Relaxed point defects in BeGeN2 (P-4m2)

Each is one defect in a periodic cell, named by the atoms that it adds and removes. Nearby atoms may have rearranged, and its site needn't be the most stable one. Unless it was free, the lattice is the bulk crystal's, which may come from another functional.

B in place of one Ge atom (BBe22Ge21N44, charge -1), loosely relaxed in r2SCAN:
88
Lattice="-8.947 0 4.1361 0 -5.9646 -8.2721 -2.9823 -8.947 4.1361" pbc="T T T"
Ge -1.491 -7.446 -6.202
N -4.477 -8.946 -5.082
N -1.491 -8.946 -5.089
N -4.494 -5.952 -5.08
N -1.496 -5.96 -5.08
Be -2.928 -11.974 -4.088
Be -2.98 -8.954 -4.132
Be -5.973 -8.939 -4.126
Be -2.992 -5.955 -4.136
Be -8.893 -5.922 -4.092
Be -6.016 -5.924 -4.094
N -5.914 -13.421 -3.176
N -5.968 -10.438 -3.177
N -2.979 -10.444 -3.191
N -5.968 -7.45 -3.19
N -2.981 -7.458 -3.191
N -8.951 -7.449 -3.19
N -3.035 -4.472 -3.179
N -6.153 -4.472 -3.067
Ge -7.427 -13.411 -2.07
Ge -4.369 -13.421 -2.073
Ge -7.463 -10.414 -2.054
Ge -4.466 -10.446 -2.067
Ge -7.459 -7.35 -2.063
Ge -4.477 -7.448 -2.072
B -7.455 -4.472 -2.07
Ge -4.579 -4.474 -2.078
Ge -1.526 -4.481 -2.074
N -7.457 -5.775 -1.074
N -10.435 -11.934 -0.962
N -7.454 -8.897 -0.961
N -4.47 -8.945 -0.956
N -1.491 -5.981 -0.958
N -4.477 -2.984 -0.951
N -1.498 -2.983 -0.953
N -7.469 -11.926 -0.939
N -4.476 -11.933 -0.945
N -4.477 -5.962 -0.95
Be -6.005 -5.909 -0.051
Be -8.994 -11.967 0.043
Be -5.97 -11.934 0
Be -2.97 -8.962 -0.02
Be -8.94 -8.939 -0.006
Be -5.967 -8.929 -0.011
Be -2.989 -5.967 -0.013
Be -8.914 -5.911 -0.047
Be -8.912 -3.037 -0.05
Be -6.003 -3.036 -0.049
Be -2.996 -2.983 -0.006
N -2.969 -10.457 0.927
N -8.942 -10.434 0.94
N -5.959 -10.426 0.947
N -2.974 -7.463 0.935
N -8.932 -7.438 0.929
N -5.97 -7.434 0.93
N -2.986 -4.476 0.949
N -5.975 -1.51 0.929
N -8.963 -4.474 0.962
N -5.968 -4.476 0.966
N -2.989 -1.486 0.952
N -11.741 -13.421 1.073
Ge -10.431 -10.543 2.067
Ge -7.456 -10.443 2.064
Ge -4.459 -10.437 2.061
Ge -10.428 -7.48 2.052
Ge -7.452 -7.451 2.06
Ge -4.47 -7.449 2.053
Ge -7.467 -4.475 2.072
Ge -4.473 -4.481 2.08
Ge -1.493 -4.475 2.068
Ge -7.455 -1.495 2.061
Ge -4.489 -1.488 2.067
N -10.438 -12.116 3.061
N -10.427 -8.992 3.162
N -7.442 -8.944 3.181
N -4.451 -8.934 3.184
N -7.447 -5.967 3.193
N -4.452 -5.979 3.201
N -7.46 -2.981 3.189
Be -8.944 -8.961 4.121
Be -5.946 -8.938 4.138
Be -8.942 -5.968 4.133
Be -5.948 -5.971 4.148
Be -8.949 -2.973 4.141
N -8.928 -7.463 5.076
N -8.948 -4.471 5.085
Ge -10.426 -7.457 6.193
N -10.437 -8.947 7.307

B in place of one Ge atom (BBe22Ge21N44, charge +1), loosely relaxed in r2SCAN:
88
Lattice="-8.947 0 4.1361 0 -5.9646 -8.2721 -2.9823 -8.947 4.1361" pbc="T T T"
Ge -1.524 -7.471 -6.205
N -1.496 -8.954 -5.084
N -4.479 -8.927 -5.082
N -4.521 -5.941 -5.071
N -1.596 -6.006 -5.041
Be -2.958 -11.626 -4.31
Be -5.974 -8.943 -4.135
Be -2.983 -8.918 -4.132
Be -8.889 -6.072 -4.089
Be -3.048 -5.973 -4.119
Be -6.017 -5.911 -4.09
N -5.897 -13.411 -3.169
N -5.962 -10.429 -3.174
N -2.977 -10.434 -3.178
N -8.997 -7.551 -3.226
N -2.997 -7.46 -3.175
N -5.97 -7.433 -3.186
N -3.036 -4.471 -3.184
N -6.119 -4.43 -3.052
N -8.647 -4.94 -2.659
Ge -7.503 -7.419 -2.153
Ge -7.433 -13.403 -2.06
Ge -7.456 -10.411 -2.053
Ge -4.472 -10.442 -2.059
Ge -4.482 -7.463 -2.063
Ge -1.523 -4.479 -2.086
Ge -4.542 -4.447 -2.067
B -7.314 -4.321 -2.071
Ge -4.442 -13.459 -1.977
N -7.929 -5.658 -1.475
N -7.446 -8.872 -0.959
N -4.466 -5.959 -0.955
N -1.479 -5.976 -0.966
N -1.5 -2.991 -0.97
N -10.454 -11.922 -0.944
N -7.465 -11.913 -0.933
N -4.458 -11.929 -0.94
N -4.465 -8.948 -0.947
N -4.467 -2.965 -0.948
Be -5.975 -3.006 -0.054
Be -8.972 -11.926 0.045
Be -5.975 -11.921 0.013
Be -2.961 -8.958 -0.015
Be -8.937 -8.922 -0.008
Be -5.947 -8.925 -0.007
Be -2.944 -5.966 -0.008
Be -9.054 -5.908 -0.048
Be -8.898 -3.024 -0.048
Be -2.99 -2.97 -0.017
Be -5.651 -5.954 0.183
N -2.96 -10.453 0.925
N -8.926 -10.408 0.935
N -5.95 -10.41 0.949
N -2.962 -7.456 0.946
N -8.921 -7.412 0.908
N -8.958 -4.479 0.938
N -5.961 -4.498 0.94
N -2.977 -4.47 0.943
N -5.976 -1.507 0.926
N -3.004 -1.482 0.948
N -5.931 -7.42 0.953
Ge -10.426 -7.469 2.045
Ge -10.406 -10.492 2.061
Ge -7.443 -10.422 2.066
Ge -4.45 -10.439 2.058
Ge -4.423 -7.466 2.097
Ge -7.448 -7.439 2.061
Ge -7.47 -4.485 2.063
Ge -4.464 -4.432 2.066
Ge -7.451 -1.496 2.059
Ge -4.499 -1.465 2.065
N -10.403 -12.073 3.045
N -10.421 -8.972 3.162
N -7.434 -8.925 3.18
N -4.43 -8.941 3.22
N -7.431 -5.965 3.192
N -4.432 -5.949 3.205
N -7.453 -2.993 3.173
Be -8.939 -8.949 4.125
Be -5.946 -8.938 4.145
Be -8.934 -5.977 4.134
Be -8.966 -3.024 4.111
Be -5.945 -5.954 4.158
N -8.929 -7.458 5.09
N -8.934 -4.493 5.08
Ge -10.423 -7.464 6.209
Ge -10.417 -4.461 6.181
N -10.446 -8.952 7.33

B in place of one Ge atom (BBe22Ge21N44, atomic moments summing to 0.8 μB), loosely relaxed in r2SCAN:
88
Lattice="-8.947 0 4.1361 0 -5.9646 -8.2721 -2.9823 -8.947 4.1361" pbc="T T T"
Ge -1.492 -7.448 -6.203
N -4.482 -8.948 -5.084
N -1.496 -8.946 -5.09
N -4.495 -5.952 -5.079
N -1.5 -5.96 -5.083
Be -2.918 -11.964 -4.087
Be -2.977 -8.953 -4.132
Be -5.973 -8.944 -4.125
Be -2.993 -5.959 -4.136
Be -8.884 -5.932 -4.091
Be -6.012 -5.93 -4.095
N -5.918 -13.42 -3.177
N -5.969 -10.439 -3.177
N -2.981 -10.446 -3.192
N -2.981 -7.458 -3.193
N -8.953 -7.447 -3.19
N -5.966 -7.449 -3.191
N -3.035 -4.471 -3.179
N -2.807 -13.419 -3.07
N -6.154 -4.47 -3.061
Ge -7.43 -13.411 -2.068
Ge -4.381 -13.419 -2.07
Ge -7.462 -10.415 -2.054
Ge -4.47 -10.444 -2.066
Ge -4.474 -7.456 -2.075
Ge -7.452 -7.362 -2.07
B -7.415 -4.473 -2.056
Ge -4.567 -4.475 -2.078
Ge -1.526 -4.482 -2.071
N -7.477 -5.77 -1.091
N -10.439 -11.934 -0.962
N -7.457 -8.895 -0.961
N -4.469 -8.946 -0.954
N -4.486 -5.964 -0.954
N -1.493 -5.982 -0.958
N -4.49 -2.981 -0.955
N -1.502 -2.981 -0.952
N -7.471 -11.925 -0.937
N -4.476 -11.933 -0.945
Be -8.989 -11.958 0.04
Be -5.971 -11.934 0
Be -2.97 -8.963 -0.019
Be -8.937 -8.932 -0.006
Be -5.962 -8.929 -0.011
Be -2.981 -5.971 -0.012
Be -8.916 -5.909 -0.041
Be -5.977 -5.92 -0.035
Be -8.918 -3.039 -0.045
Be -5.98 -3.029 -0.034
Be -2.986 -2.983 -0.002
N -2.968 -10.459 0.928
N -8.942 -10.433 0.937
N -5.959 -10.425 0.947
N -2.974 -7.464 0.933
N -8.932 -7.435 0.928
N -5.972 -7.431 0.928
N -2.99 -4.477 0.945
N -5.978 -1.512 0.929
N -8.965 -4.473 0.962
N -5.977 -4.476 0.957
N -2.993 -1.487 0.95
Ge -10.43 -10.53 2.061
Ge -7.453 -10.436 2.062
Ge -4.457 -10.438 2.061
Ge -10.429 -7.481 2.052
Ge -4.466 -7.451 2.052
Ge -7.452 -7.449 2.062
Ge -7.471 -4.473 2.077
Ge -4.47 -4.48 2.078
Ge -1.492 -4.474 2.066
Ge -7.457 -1.497 2.063
Ge -4.489 -1.487 2.069
N -10.453 -12.12 3.045
N -10.427 -8.993 3.163
N -7.444 -8.942 3.181
N -4.454 -8.934 3.186
N -7.448 -5.966 3.192
N -4.458 -5.979 3.197
N -7.46 -2.98 3.192
Be -8.942 -8.96 4.123
Be -5.943 -8.939 4.139
Be -8.943 -5.97 4.134
Be -5.95 -5.97 4.149
Be -8.945 -2.979 4.143
N -8.93 -7.463 5.077
N -8.949 -4.472 5.085
Ge -10.426 -7.458 6.192
N -10.437 -8.946 7.309
